Relaxed surfaces of Pt2Co (P-3m1)

Miller indices refer to the conventional cell with roughly a = 2.7 Å, c = 13.1 Å. A slab's termination, or an adsorbate's site, needn't be the most stable one. Unless it was free, the lattice is the bulk crystal's, which may come from another functional.

A (0001) slab (2 Co and 4 Pt atoms, net moment 5.3 μB), relaxed in r2SCAN with the first 3 atoms held:
6
Lattice="2.7152 0 0 -1.3576 2.3514 0 0 0 25.053" pbc="T T F"
Pt 0 1.568 5.847
Co 1.358 0.784 7.921
Pt 0 0 10.066
Co 0 1.568 12.207
Pt 1.358 0.784 14.252
Pt 0 0 16.681

A (0001) slab with H2O added as an adsorbate (14 Co, 2 H, 1 O and 28 Pt atoms, net moment 36.4 μB), relaxed in r2SCAN with the first 21 atoms held:
45
Lattice="-1.3576 7.0543 0 -6.788 2.3514 0 0 0 25.053" pbc="T T F"
Pt -2.715 1.568 5.847
Pt -6.788 3.919 5.847
Pt -4.073 3.919 5.847
Pt -1.358 3.919 5.847
Pt -5.43 6.27 5.847
Pt -2.715 6.27 5.847
Pt -6.788 8.622 5.847
Co -1.358 0.784 7.921
Co -5.43 3.135 7.921
Co -2.715 3.135 7.921
Co -6.788 5.487 7.921
Co -4.073 5.487 7.921
Co -1.358 5.487 7.921
Co -5.43 7.838 7.921
Pt 0 0 10.066
Pt -4.073 2.351 10.066
Pt -1.358 2.351 10.066
Pt -5.43 4.703 10.066
Pt -2.715 4.703 10.066
Pt -6.788 7.054 10.066
Pt -4.073 7.054 10.066
Co -2.754 1.578 12.222
Co -6.776 3.859 12.199
Co -4.063 3.876 12.223
Co -1.413 3.936 12.198
Co -5.387 6.31 12.197
Co -2.714 6.273 12.204
Co -6.76 8.66 12.223
Pt -1.36 0.785 14.245
Pt -6.788 5.487 14.201
Pt -4.073 5.485 14.241
Pt -1.356 5.489 14.243
Pt -5.429 3.14 14.293
Pt -2.71 3.135 14.284
Pt -5.435 7.835 14.282
Pt -4.088 2.364 16.678
Pt -1.352 2.363 16.675
Pt -5.45 4.724 16.669
Pt -2.723 4.725 16.674
Pt -6.804 7.05 16.673
Pt -4.073 7.053 16.674
Pt -1.381 7.059 16.675
O -3.947 2.253 19.082
H -3 2.441 19.141
H -5.367 8.344 19.151

A (0001) slab with H2O added as an adsorbate (14 Co, 2 H, 1 O and 28 Pt atoms, net moment 36.6 μB), relaxed in r2SCAN with the first 21 atoms held:
45
Lattice="-1.3576 7.0543 0 -6.788 2.3514 0 0 0 25.053" pbc="T T F"
Pt 0 0 5.872
Pt -4.073 2.351 5.872
Pt -1.358 2.351 5.872
Pt -5.43 4.703 5.872
Pt -2.715 4.703 5.872
Pt -6.788 7.054 5.872
Pt -4.073 7.054 5.872
Pt -1.358 0.784 8.301
Pt -5.43 3.135 8.301
Pt -2.715 3.135 8.301
Pt -6.788 5.487 8.301
Pt -4.073 5.487 8.301
Pt -1.358 5.487 8.301
Pt -5.43 7.838 8.301
Co -2.715 1.568 10.346
Co -6.788 3.919 10.346
Co -4.073 3.919 10.346
Co -1.358 3.919 10.346
Co -5.43 6.27 10.346
Co -2.715 6.27 10.346
Co -6.788 8.622 10.346
Pt -6.787 2.351 12.483
Pt -4.074 2.353 12.493
Pt -1.358 2.352 12.482
Pt -5.43 4.704 12.481
Pt -2.715 4.704 12.487
Pt -6.787 7.053 12.492
Pt -4.071 7.056 12.492
Co -1.331 0.798 14.637
Co -2.711 3.132 14.63
Co -5.452 3.154 14.638
Co -6.791 5.455 14.637
Co -4.081 5.489 14.63
Co -1.356 5.489 14.629
Co -5.427 7.836 14.632
Pt -2.718 1.569 16.713
Pt -6.788 3.923 16.731
Pt -4.068 3.92 16.712
Pt -1.359 3.924 16.71
Pt -5.429 6.274 16.711
Pt -2.718 6.267 16.711
Pt -6.785 8.618 16.712
H -0.693 0.754 19.411
H -5.961 3.228 19.401
O -6.768 3.756 19.396

A (0001) slab with NH3 added as an adsorbate (14 Co, 3 H, 1 N and 28 Pt atoms, net moment 35.8 μB), relaxed in r2SCAN with the first 21 atoms held:
46
Lattice="-1.3576 7.0543 0 -6.788 2.3514 0 0 0 25.053" pbc="T T F"
Pt -2.715 1.568 5.847
Pt -6.788 3.919 5.847
Pt -4.073 3.919 5.847
Pt -1.358 3.919 5.847
Pt -5.43 6.27 5.847
Pt -2.715 6.27 5.847
Pt -6.788 8.622 5.847
Co -1.358 0.784 7.921
Co -5.43 3.135 7.921
Co -2.715 3.135 7.921
Co -6.788 5.487 7.921
Co -4.073 5.487 7.921
Co -1.358 5.487 7.921
Co -5.43 7.838 7.921
Pt 0 0 10.066
Pt -4.073 2.351 10.066
Pt -1.358 2.351 10.066
Pt -5.43 4.703 10.066
Pt -2.715 4.703 10.066
Pt -6.788 7.054 10.066
Pt -4.073 7.054 10.066
Co -2.706 1.537 12.191
Co -6.783 3.851 12.231
Co -4.104 3.926 12.191
Co -1.336 3.943 12.191
Co -5.43 6.27 12.194
Co -2.659 6.308 12.231
Co -6.849 8.652 12.231
Pt -2.715 3.135 14.209
Pt -6.788 5.486 14.236
Pt -4.072 5.487 14.236
Pt -5.431 7.839 14.236
Pt -1.361 0.788 14.309
Pt -5.425 3.137 14.309
Pt -1.359 5.481 14.309
Pt 0 0 16.709
Pt -4.046 2.356 16.685
Pt -1.375 2.372 16.685
Pt -5.426 4.729 16.681
Pt -2.724 4.678 16.685
Pt -6.768 7.038 16.681
Pt -4.097 7.045 16.681
N 0 0 18.799
H -0.696 0.667 19.116
H -5.862 2.621 19.116
H -1.587 6.118 19.116
